Relaxed structures from a DFT study of Be on Si's site in Si (Fd-3m)

They can include metastable forms, forms that only their symmetry keeps from distorting, and reference structures, such as a clean host or a free molecule. Many lattices were held, and may come from another functional. Learned potentials proposed many of the starting structures, and made any amorphous part.

A supercell with the defect (1 Be and 63 Si atoms, charge -2), relaxed in r2SCAN:
64
Lattice="10.8884 0 0 0 0 10.8885 0 -10.8885 0" pbc="T T T"
Si 8.878 -7.455 0.635
Si 0.682 -10.21 0.68
Si 6.122 -10.21 0.676
Si 3.382 -7.466 0.71
Be 0.657 -4.787 0.704
Si 6.123 -4.763 0.68
Si 3.367 -2.078 0.656
Si 8.866 -2.062 0.71
Si 4.766 -8.84 2.032
Si 10.218 -8.819 2.029
Si 7.514 -6.115 2.029
Si 1.981 -6.038 1.955
Si 10.295 -3.463 1.956
Si 4.751 -3.402 2.042
Si 2.043 -0.693 2.042
Si 7.492 -0.678 2.032
Si 3.4 -10.206 3.4
Si 8.859 -10.199 3.39
Si 0.724 -7.455 3.37
Si 6.134 -7.474 3.39
Si 3.383 -4.794 3.385
Si 8.877 -4.72 3.37
Si 0.651 -2.061 3.385
Si 6.126 -2.044 3.4
Si 10.219 -6.114 4.733
Si 2.042 -3.402 4.749
Si 2.032 -8.84 4.757
Si 7.493 -8.84 4.754
Si 4.766 -6.117 4.758
Si 7.492 -3.412 4.758
Si 4.761 -0.683 4.764
Si 10.216 -0.678 4.758
Si 0.685 -10.211 6.127
Si 6.127 -10.206 6.123
Si 3.399 -7.483 6.124
Si 8.858 -7.475 6.112
Si 0.68 -4.764 6.125
Si 6.121 -4.759 6.127
Si 3.396 -2.048 6.132
Si 8.85 -2.045 6.125
Si 4.76 -8.847 7.488
Si 10.215 -8.842 7.482
Si 2.041 -6.125 7.499
Si 7.491 -6.118 7.482
Si 4.75 -3.418 7.5
Si 10.208 -3.403 7.499
Si 2.026 -0.694 7.5
Si 7.485 -0.684 7.488
Si 8.85 -10.209 8.849
Si 6.124 -7.483 8.849
Si 3.396 -10.215 8.855
Si 0.649 -7.468 8.866
Si 8.865 -4.796 8.866
Si 3.366 -4.737 8.883
Si 0.707 -2.078 8.883
Si 6.118 -2.049 8.855
Si 2.041 -8.831 10.207
Si 7.491 -8.842 10.214
Si 4.75 -6.124 10.207
Si 7.502 -3.403 10.207
Si 4.751 -0.694 10.225
Si 10.209 -0.694 10.207
Si 10.295 -6.038 10.268
Si 1.94 -3.505 10.31

A supercell with the defect (1 Be and 63 Si atoms, charge -2), relaxed in HSE06:
64
Lattice="10.8884 0 0 0 0 10.8885 0 -10.8885 0" pbc="T T T"
Si 8.877 -7.455 0.635
Si 0.681 -10.21 0.68
Si 6.122 -10.21 0.677
Si 3.381 -7.466 0.711
Be 0.658 -4.786 0.703
Si 6.123 -4.763 0.68
Si 3.367 -2.077 0.655
Si 8.866 -2.063 0.711
Si 4.766 -8.84 2.032
Si 10.218 -8.819 2.029
Si 7.514 -6.115 2.029
Si 1.979 -6.037 1.954
Si 10.296 -3.465 1.954
Si 4.751 -3.402 2.042
Si 2.043 -0.694 2.042
Si 7.493 -0.679 2.032
Si 3.4 -10.207 3.4
Si 8.858 -10.199 3.39
Si 0.724 -7.455 3.37
Si 6.134 -7.475 3.39
Si 3.383 -4.795 3.384
Si 8.877 -4.72 3.37
Si 0.65 -2.062 3.384
Si 6.126 -2.044 3.4
Si 10.219 -6.114 4.733
Si 2.042 -3.402 4.748
Si 2.033 -8.84 4.757
Si 7.493 -8.84 4.754
Si 4.766 -6.117 4.757
Si 7.492 -3.411 4.757
Si 4.762 -0.683 4.763
Si 10.216 -0.679 4.757
Si 0.684 -10.211 6.127
Si 6.126 -10.206 6.123
Si 3.399 -7.483 6.125
Si 8.858 -7.475 6.113
Si 0.68 -4.764 6.126
Si 6.121 -4.76 6.127
Si 3.396 -2.048 6.131
Si 8.85 -2.045 6.125
Si 4.761 -8.847 7.488
Si 10.216 -8.841 7.482
Si 2.041 -6.124 7.499
Si 7.492 -6.117 7.482
Si 4.751 -3.417 7.499
Si 10.208 -3.403 7.499
Si 2.027 -0.693 7.499
Si 7.486 -0.684 7.488
Si 8.85 -10.209 8.849
Si 6.124 -7.483 8.849
Si 3.395 -10.214 8.855
Si 0.648 -7.467 8.867
Si 8.865 -4.796 8.867
Si 3.366 -4.736 8.882
Si 0.708 -2.078 8.882
Si 6.119 -2.049 8.855
Si 2.041 -8.83 10.207
Si 7.492 -8.841 10.214
Si 4.75 -6.123 10.207
Si 7.502 -3.404 10.207
Si 4.751 -0.693 10.224
Si 10.21 -0.695 10.207
Si 10.296 -6.037 10.271
Si 1.94 -3.504 10.31

A supercell with the defect (1 Be and 63 Si atoms, charge -2), relaxed in PBEsol:
64
Lattice="10.8884 0 0 0 0 10.8885 0 -10.8885 0" pbc="T T T"
Si 8.882 -7.451 0.629
Si 0.681 -10.21 0.68
Si 6.121 -10.211 0.676
Si 3.38 -7.466 0.711
Be 0.653 -4.791 0.709
Si 6.122 -4.763 0.68
Si 3.362 -2.082 0.655
Si 8.867 -2.064 0.711
Si 1.979 -6.028 1.945
Si 10.304 -3.466 1.946
Si 4.766 -8.839 2.032
Si 10.22 -8.814 2.027
Si 7.518 -6.113 2.027
Si 4.75 -3.401 2.043
Si 2.043 -0.694 2.043
Si 7.493 -0.678 2.032
Si 3.4 -10.206 3.4
Si 8.86 -10.196 3.387
Si 0.731 -7.451 3.366
Si 6.137 -7.472 3.388
Si 3.383 -4.796 3.384
Si 8.881 -4.713 3.366
Si 0.649 -2.061 3.384
Si 6.126 -2.044 3.401
Si 10.22 -6.113 4.728
Si 2.042 -3.402 4.748
Si 2.032 -8.84 4.758
Si 7.493 -8.84 4.753
Si 4.768 -6.118 4.757
Si 7.492 -3.412 4.758
Si 4.761 -0.683 4.765
Si 10.215 -0.677 4.757
Si 0.686 -10.213 6.129
Si 6.127 -10.206 6.122
Si 3.399 -7.483 6.124
Si 8.86 -7.473 6.109
Si 0.68 -4.764 6.125
Si 6.12 -4.759 6.129
Si 3.395 -2.049 6.134
Si 8.85 -2.045 6.124
Si 4.76 -8.848 7.489
Si 10.214 -8.841 7.48
Si 2.041 -6.125 7.5
Si 7.492 -6.118 7.48
Si 4.747 -3.42 7.503
Si 10.208 -3.403 7.5
Si 2.024 -0.697 7.503
Si 7.485 -0.684 7.489
Si 8.85 -10.208 8.849
Si 6.125 -7.483 8.849
Si 3.395 -10.216 8.855
Si 0.646 -7.466 8.866
Si 8.866 -4.798 8.866
Si 3.36 -4.735 8.888
Si 0.709 -2.084 8.888
Si 6.117 -2.049 8.856
Si 2.04 -8.83 10.206
Si 7.492 -8.841 10.215
Si 4.749 -6.124 10.206
Si 7.503 -3.404 10.206
Si 4.748 -0.696 10.227
Si 10.209 -0.696 10.206
Si 10.304 -6.028 10.272
Si 1.927 -3.518 10.325

A supercell with the defect (1 Be and 63 Si atoms, charge -2), relaxed in RPBE:
64
Lattice="10.8884 0 0 0 0 10.8885 0 -10.8885 0" pbc="T T T"
Si 8.881 -7.452 0.631
Si 0.681 -10.21 0.68
Si 6.122 -10.21 0.676
Si 3.38 -7.465 0.711
Be 0.655 -4.788 0.706
Si 6.122 -4.763 0.68
Si 3.364 -2.081 0.654
Si 8.867 -2.064 0.711
Si 1.976 -6.029 1.946
Si 10.304 -3.468 1.946
Si 4.765 -8.839 2.033
Si 10.219 -8.816 2.028
Si 7.517 -6.113 2.028
Si 4.75 -3.401 2.043
Si 2.043 -0.694 2.043
Si 7.493 -0.679 2.033
Si 3.4 -10.206 3.4
Si 8.86 -10.197 3.388
Si 0.728 -7.451 3.366
Si 6.136 -7.473 3.388
Si 3.382 -4.795 3.383
Si 8.881 -4.715 3.366
Si 0.649 -2.062 3.383
Si 6.126 -2.044 3.4
Si 10.219 -6.114 4.73
Si 2.042 -3.402 4.748
Si 2.032 -8.84 4.757
Si 7.493 -8.84 4.754
Si 4.767 -6.118 4.757
Si 7.493 -3.412 4.757
Si 4.761 -0.683 4.765
Si 10.215 -0.678 4.757
Si 0.685 -10.212 6.128
Si 6.127 -10.206 6.122
Si 3.399 -7.483 6.124
Si 8.859 -7.474 6.11
Si 0.68 -4.764 6.125
Si 6.121 -4.759 6.128
Si 3.396 -2.049 6.133
Si 8.85 -2.045 6.125
Si 4.76 -8.848 7.488
Si 10.214 -8.84 7.482
Si 2.041 -6.125 7.5
Si 7.492 -6.119 7.482
Si 4.748 -3.419 7.502
Si 10.208 -3.404 7.5
Si 2.025 -0.696 7.502
Si 7.485 -0.684 7.488
Si 8.85 -10.208 8.849
Si 6.124 -7.483 8.849
Si 3.396 -10.215 8.855
Si 0.647 -7.466 8.868
Si 8.867 -4.798 8.868
Si 3.362 -4.736 8.886
Si 0.709 -2.083 8.887
Si 6.118 -2.049 8.855
Si 2.04 -8.831 10.207
Si 7.492 -8.841 10.215
Si 4.749 -6.124 10.207
Si 7.503 -3.404 10.206
Si 4.749 -0.695 10.226
Si 10.209 -0.696 10.207
Si 10.304 -6.029 10.275
Si 1.93 -3.515 10.322
